Trigonal Nb2GeSe2 from first principles

This crystal was modelled from Nb2CSe2 (R-3m; itself a constructed crystal) by replacing C by Ge.

How was it computed?
The geometry is from r2SCAN+D3(BJ) (VASP, 520 eV cutoff) under symmetry constraints. Single-point runs followed with RPA@r2SCAN (VASP) and vdW-DF3-opt1 (Quantum ESPRESSO). Values from rev-vdW-DF2 (VASP) follow a separate relaxation.

Computing times, on virtual CPUs of a shared Intel Xeon server
Method | k-points | One run
r2SCAN+D3(BJ) (VASP) | 12×12×12 | not given
rev-vdW-DF2 (VASP) | 12×12×12 | not given
vdW-DF3-opt1 (Quantum ESPRESSO) | 12×12×12 | 4.1 min on 8 CPUs
r2SCAN (VASP) | 12×12×12 | not given
RPA@r2SCAN (VASP) | n/a | not given
PBEsol+DMFT (w2dynamics) | 10×10×10 | not given
One run is the wall time to compute the 5-atom cell from scratch, at fixed geometry with those k-points, plus any analysis of its bands, orbitals and charges, which differs between methods. The RPA's time for a cell covers about twenty starts of its program, on the primitive cell and several k-meshes, which count as one run. DMFT's k-points and times are for primitive cells, which can have fewer atoms, and one run covers its bands and all the iterations of its loop.

The RPA's numerical error is about 5 meV per atom in a crystal with a clear gap and 15 in one without, or at times three times that, so it doesn't resolve smaller differences. vdW-DF3-opt1 is a nonlocal van der Waals functional of the third generation, whose exchange and kernel were fitted together to molecular dimers. The density of states is a broadened average over interpolated bands, and can be 20% or more from the value at the Fermi level itself.

Where are the atoms?
The crystal is trigonal (R-3m). Its primitive cell in fractional coordinates:
a, b, c = 3.625, 3.625, 9.275 Å; α, β, γ = 101.27°, 90°, 60°
Ge 0 0 0
Se 0.22 0.5601 0.3401
Se 0.78 0.4399 0.6599
Nb 0.3874 0.2253 0.8379
Nb 0.6126 0.7747 0.1621

What does the calculation predict?
Property | r2SCAN+D3(BJ) | rev-vdW-DF2 | RPA@r2SCAN | vdW-DF3-opt1
Formation energy (eV/atom) | −0.617 | −0.536 | −0.582 | n/a
Volume per atom (Å³) | 20.56 | 20.60 | n/a | n/a
Density of states at E_F (states/eV per atom) | 0.49 | 0.57 | n/a | 0.55

It has no band gap in r2SCAN+D3(BJ), and the states at the Fermi level are mainly Nb d. MN12-L in the program VASP has no result, as it failed a test of convergence. Dynamical mean-field theory (PBEsol+DMFT in w2dynamics; U = 3 eV and J = 0.48 eV on Nb d; a static U of 3 eV on Se p) describes the paramagnet at 600 K. Such results depend on U and J, and some true Mott insulators stay metals. The paramagnet is a Fermi liquid. It has a mass enhancement of 1.1 and no large unscreened d moment.